Relaxed structures: Imma BaAg2(011) on Pmn21 WTe2(001)

3 cells of BaAg2(011) on 4 of WTe2(001), with [11-1] along [010]; the film is strained by +3.3% and −0.9% in the plane and −1.2% along its normal. The learned potential PET-MAD placed the film on the substrate, for up to three pairs of terminations. DFT then relaxed up to 6 Å on each side of the interface, with the rest of the substrate held and the rest of the film rigid, and the same atoms of each slab alone.

The interface (24 Ag, 12 Ba, 32 Te and 16 W atoms), relaxed in r2SCAN+rVV10:
84
Lattice="0 6.2794 0 -13.9865 0 0 0 0 36" pbc="T T F"
Te -12.23 1.877 6.502
Te -8.733 1.877 6.502
Te -5.237 1.877 6.502
Te -1.74 1.877 6.502
Te -13.983 4.989 7.11
Te -10.486 4.989 7.11
Te -6.99 4.989 7.11
Te -3.493 4.989 7.11
W -13.98 2.506 8.477
W -10.483 2.506 8.477
W -6.987 2.506 8.477
W -3.49 2.506 8.477
W -12.24 0.273 8.689
W -8.743 0.273 8.689
W -5.247 0.273 8.689
W -1.75 0.273 8.689
Te -12.242 4.063 10.044
Te -8.746 4.063 10.044
Te -5.249 4.063 10.044
Te -1.752 4.063 10.044
Te -10.49 0.895 10.666
Te -6.993 0.895 10.666
Te -3.497 0.895 10.666
Te 0 0.895 10.666
Te -7.018 4.524 13.74
Te -3.501 4.51 13.717
Te -0.006 4.522 13.739
Te -10.458 4.532 13.752
Te -1.762 1.451 14.241
Te -8.726 1.439 14.288
Te -12.227 1.37 14.404
Te -5.265 1.357 14.368
W -12.216 3.93 15.697
W -5.263 3.88 15.675
W -1.766 3.911 15.715
W -8.726 3.895 15.752
W -7.12 6.124 15.926
W -3.361 6.127 15.881
W -10.315 6.157 15.914
W -0.2 6.162 15.878
Te -3.511 2.296 17.221
Te -0.019 2.351 17.249
Te -10.468 2.349 17.292
Te -6.999 2.311 17.293
Te -12.287 5.674 17.72
Te -5.188 5.48 17.766
Te -8.755 5.455 17.999
Te -1.761 5.483 17.984
Ba -1.844 2.406 20.24
Ba -11.166 4.125 20.414
Ba -6.617 0.425 20.477
Ag -12.577 1.066 20.791
Ag -7.907 3.416 20.804
Ag -3.301 5.505 20.893
Ag -9.832 1.304 21.577
Ag -5.194 3.554 21.585
Ag -0.551 5.526 21.608
Ag -13.486 3.122 22.734
Ag -4.145 1.172 22.764
Ag -8.819 5.256 22.805
Ag -1.412 1.193 23.729
Ag -10.74 3.272 23.791
Ag -6.059 5.436 23.774
Ba -12.121 0.115 23.879
Ba -7.459 2.282 23.898
Ba -2.8 4.333 23.913
Ba -4.164 1.071 26.222
Ba -13.488 3.165 26.222
Ba -8.826 5.258 26.222
Ag -0.886 0.001 26.367
Ag -10.211 2.094 26.367
Ag -5.548 4.188 26.367
Ag -12.121 0.109 27.313
Ag -7.459 2.202 27.313
Ag -2.797 4.295 27.313
Ag -1.766 1.978 28.6
Ag -11.091 4.071 28.6
Ag -6.429 6.164 28.6
Ag -12.995 2.071 29.223
Ag -8.333 4.164 29.223
Ag -3.671 6.257 29.223
Ba -9.735 1.036 29.639
Ba -5.073 3.129 29.639
Ba -0.411 5.222 29.639

The strained slab of Imma BaAg2(011) alone (24 Ag and 12 Ba atoms), relaxed in r2SCAN+rVV10:
36
Lattice="0 6.2794 0 -13.9865 0 0 0 0 22.4" pbc="T T F"
Ba -6.55 0.23 6.634
Ba -1.888 2.323 6.634
Ba -11.213 4.417 6.634
Ag -12.611 1.285 7.048
Ag -7.949 3.378 7.048
Ag -3.287 5.472 7.048
Ag -9.855 1.383 7.669
Ag -5.193 3.476 7.669
Ag -0.531 5.569 7.669
Ag -4.162 1.159 8.952
Ag -13.486 3.252 8.952
Ag -8.824 5.345 8.952
Ag -1.413 1.267 9.917
Ag -10.737 3.36 9.917
Ag -6.075 5.454 9.917
Ba -12.13 0.202 10.052
Ba -7.468 2.295 10.052
Ba -2.806 4.388 10.052
Ba -4.142 1.101 12.348
Ba -13.466 3.194 12.348
Ba -8.804 5.287 12.348
Ag -0.864 0.031 12.494
Ag -10.189 2.124 12.494
Ag -5.527 4.217 12.494
Ag -12.099 0.138 13.439
Ag -7.437 2.231 13.439
Ag -2.775 4.324 13.439
Ag -1.744 2.007 14.726
Ag -11.069 4.1 14.726
Ag -6.407 6.194 14.726
Ag -3.649 0.007 15.349
Ag -12.973 2.1 15.349
Ag -8.311 4.193 15.349
Ba -9.713 1.065 15.766
Ba -5.051 3.158 15.766
Ba -0.389 5.251 15.766
